Relaxed structures: P42/mnm IrO2(110) on Pnnm NiSb2(101)

2 cells of IrO2(110) on 1 of NiSb2(101), with [001] along [010]; the film is strained by +2.0% and −0.4% in the plane and +0.2% along its normal. The learned potential PET-MAD placed the film on the substrate, for up to three pairs of terminations. DFT then relaxed up to 6 Å on each side of the interface, with the rest of the substrate held and the rest of the film rigid, and the same atoms of each slab alone.

The interface (16 Ir, 8 Ni, 32 O and 16 Sb atoms), relaxed in r2SCAN+rVV10:
72
Lattice="6.2945 0 0 0 6.4464 0 0 0 38.4" pbc="T T F"
Sb 0.939 2.286 7.331
Sb 2.21 5.511 7.338
Ni 0.052 0.081 8.123
Ni 3.094 3.307 8.128
Sb 4.01 0.977 8.509
Sb 5.434 4.197 8.509
Sb 0.903 0.366 10.402
Sb 2.241 3.59 10.405
Ni 3.165 1.292 10.992
Ni 6.274 4.512 10.993
Sb 5.406 2.211 11.685
Sb 4.033 5.435 11.684
Sb 2.267 1.355 13.414
Sb 0.852 4.609 13.413
Ni 0.019 2.273 14.079
Ni 3.122 5.494 14.08
Sb 4.03 3.191 14.754
Sb 5.385 6.435 14.782
Sb 1.06 2.221 16.461
Sb 2.276 5.523 16.533
Ni 6.292 0.076 17.241
Ni 3.312 3.228 17.235
Sb 5.629 4.214 17.42
Sb 4.004 0.859 17.866
O 6.25 3.475 19.184
O 3.162 3.557 19.152
O 1.604 5.541 20.217
Ir 0.036 0.331 20.28
Ir 3.191 0.351 20.294
O 1.593 1.586 20.283
O 4.749 5.532 20.347
Ir 1.588 3.565 20.364
Ir 4.709 3.56 20.439
O 4.76 1.594 20.455
O 0.016 3.584 21.608
O 3.126 3.573 21.608
O 0.008 0.309 22.311
O 3.128 0.281 22.337
Ir 1.569 0.318 23.534
Ir 4.713 0.318 23.524
O 1.567 2.299 23.533
O 4.714 2.301 23.529
Ir 3.137 3.543 23.545
Ir 6.291 3.545 23.542
O 4.715 4.784 23.545
O 1.567 4.785 23.554
O 3.141 0.322 24.746
O 6.288 0.322 24.746
O 3.141 3.54 25.486
O 6.288 3.54 25.486
Ir 3.141 0.318 26.712
Ir 6.289 0.318 26.712
O 1.567 1.562 26.715
O 4.714 1.562 26.715
Ir 1.567 3.54 26.709
Ir 4.715 3.54 26.709
O 1.568 5.517 26.718
O 4.715 5.517 26.718
O 3.141 3.528 27.912
O 6.288 3.528 27.912
O 3.139 0.325 28.658
O 6.287 0.325 28.658
Ir 3.14 3.554 29.825
Ir 6.288 3.554 29.825
Ir 1.567 0.331 29.912
Ir 4.714 0.331 29.912
O 1.567 2.32 29.952
O 4.714 2.32 29.952
O 1.567 4.788 29.957
O 4.714 4.788 29.957
O 3.14 0.333 31.06
O 6.287 0.333 31.06

The strained slab of P42/mnm IrO2(110) alone (16 Ir and 32 O atoms), relaxed in r2SCAN+rVV10:
48
Lattice="6.2945 0 0 0 6.4464 0 0 0 25.6" pbc="T T F"
O 0.015 3.555 6.868
O 3.162 3.555 6.869
O 1.588 1.571 8.014
O 4.735 1.571 8.014
Ir 1.588 3.556 8.033
Ir 4.736 3.556 8.033
O 1.588 5.541 8.011
O 4.735 5.541 8.011
Ir 0.014 0.333 8.112
Ir 3.162 0.333 8.112
O 0.015 3.553 9.266
O 3.162 3.554 9.266
O 0.015 0.315 10.015
O 3.162 0.315 10.015
Ir 1.588 0.322 11.218
Ir 4.735 0.322 11.218
O 1.588 2.305 11.206
O 4.736 2.305 11.206
Ir 0.015 3.546 11.208
Ir 3.162 3.546 11.208
O 1.588 4.786 11.213
O 4.736 4.786 11.213
O 0.015 0.323 12.43
O 3.162 0.323 12.43
O 0.014 3.541 13.169
O 3.162 3.541 13.169
Ir 0.015 0.319 14.396
Ir 3.162 0.319 14.396
O 1.587 1.563 14.399
O 4.734 1.563 14.399
Ir 1.588 3.541 14.393
Ir 4.735 3.541 14.393
O 1.588 5.518 14.402
O 4.735 5.518 14.402
O 0.014 3.529 15.596
O 3.162 3.529 15.596
O 0.013 0.326 16.342
O 3.16 0.326 16.342
Ir 0.014 3.556 17.508
Ir 3.161 3.556 17.508
Ir 1.588 0.332 17.596
Ir 4.735 0.332 17.596
O 1.587 2.321 17.636
O 4.735 2.321 17.636
O 1.588 4.789 17.641
O 4.735 4.789 17.641
O 0.013 0.334 18.744
O 3.16 0.334 18.744
